Relaxed structures from a DFT study of these cases:
- bulk wurtzite AlN; stress-free
- bulk fcc Pt; stress-free
- a shorted capacitor of wurtzite AlN (0001) between Pt(111) electrodes; 16 cation planes thick, fcc Pt strained to fit the film, abrupt single-domain model

They can include metastable forms, forms that only their symmetry keeps from distorting, and reference structures, such as a clean host or a free molecule. Many lattices were held, and may come from another functional. Learned potentials proposed many of the starting structures, and made any amorphous part.

A periodic stack of film and electrode (48 Al, 48 N and 20 Pt atoms), relaxed in r2SCAN+rVV10 with its third lattice vector free:
116
Lattice="0 5.3705 0 -4.651 2.6853 0 -1.4186 1.569 52.0366" pbc="T T T"
Al -1.447 2.496 0.017
Al -4.55 7.868 0.018
N -2.998 5.185 1.804
N -1.45 2.497 1.902
N -4.553 7.871 1.903
Al -3.001 3.408 2.454
Al -4.539 6.073 2.454
Al -1.462 6.073 2.459
N -3.001 3.404 4.351
N -4.543 6.077 4.351
N -1.458 6.077 4.354
Al -1.45 2.501 4.934
Al -4.551 7.871 4.934
Al -3.001 5.186 4.953
N -1.45 2.502 6.834
N -3 5.187 6.845
N -4.55 7.872 6.834
Al -3 3.395 7.426
Al -4.552 6.083 7.426
Al -1.448 6.083 7.426
N -3 3.397 9.322
N -4.551 6.084 9.322
N -1.449 6.084 9.322
Al -1.45 2.503 9.911
Al -3 5.188 9.908
Al -4.55 7.874 9.91
N -1.449 2.504 11.806
N -2.999 5.19 11.805
N -4.55 7.875 11.806
Al -2.999 3.4 12.394
Al -4.55 6.085 12.394
Al -1.449 6.085 12.394
N -2.997 3.401 14.29
N -4.548 6.086 14.29
N -1.447 6.086 14.29
Al -1.447 2.506 14.879
Al -2.997 5.191 14.878
Al -4.548 7.876 14.878
N -1.445 2.506 16.774
N -2.996 5.192 16.774
N -4.546 7.877 16.774
Al -2.996 3.402 17.361
Al -4.546 6.087 17.36
Al -1.445 6.087 17.361
N -2.995 3.401 19.257
N -4.545 6.086 19.257
N -1.444 6.086 19.257
Al -1.444 2.505 19.845
Al -2.995 5.191 19.845
Al -4.545 7.876 19.845
N -1.444 2.506 21.741
N -2.995 5.192 21.741
N -4.545 7.877 21.741
Al -2.994 3.401 22.329
Al -4.545 6.087 22.329
Al -1.444 6.087 22.329
N -2.995 3.401 24.225
N -4.545 6.086 24.225
N -1.444 6.086 24.225
Al -1.444 2.506 24.812
Al -2.995 5.191 24.813
Al -4.545 7.876 24.812
N -1.444 2.505 26.709
N -2.994 5.19 26.709
N -4.545 7.875 26.709
Al -2.994 3.399 27.298
Al -4.544 6.085 27.298
Al -1.444 6.085 27.298
N -2.995 3.398 29.194
N -4.544 6.083 29.193
N -1.444 6.083 29.194
Al -1.444 2.503 29.78
Al -2.994 5.188 29.782
Al -4.545 7.873 29.781
N -1.444 2.502 31.675
N -2.995 5.187 31.679
N -4.545 7.872 31.678
Al -2.993 3.396 32.265
Al -4.547 6.082 32.268
Al -1.444 6.083 32.264
N -2.991 3.394 34.161
N -4.548 6.081 34.167
N -1.442 6.083 34.159
Al -2.991 5.185 34.745
Al -1.447 2.496 34.76
Al -4.544 7.876 34.75
N -2.992 5.186 36.634
N -4.537 7.875 36.645
N -1.444 2.491 36.672
Al -4.54 6.086 37.242
Al -2.987 3.41 37.292
Al -1.442 6.052 37.302
Pt -4.02 3.337 39.648
Pt -1.698 4.669 39.577
Pt -1.712 1.97 39.666
Pt -4.045 6.008 39.678
Pt -3.215 4.602 42.131
Pt -5.533 5.953 42.096
Pt -3.204 7.297 42.091
Pt -5.545 8.634 42.115
Pt -2.041 2.702 44.489
Pt -4.369 6.725 44.468
Pt -4.381 4.036 44.568
Pt -2.053 5.377 44.566
Pt -3.21 7.421 46.819
Pt -5.587 6.06 46.876
Pt -3.208 4.762 47.014
Pt -5.511 8.764 47.007
Pt -4.401 6.754 49.109
Pt -2.187 2.671 49.429
Pt -4.431 4.184 49.453
Pt -1.99 5.335 49.453
N -4.416 4.899 51.496
N -6.019 7.679 51.495
N -2.813 7.677 51.472
Al -4.417 6.751 51.888
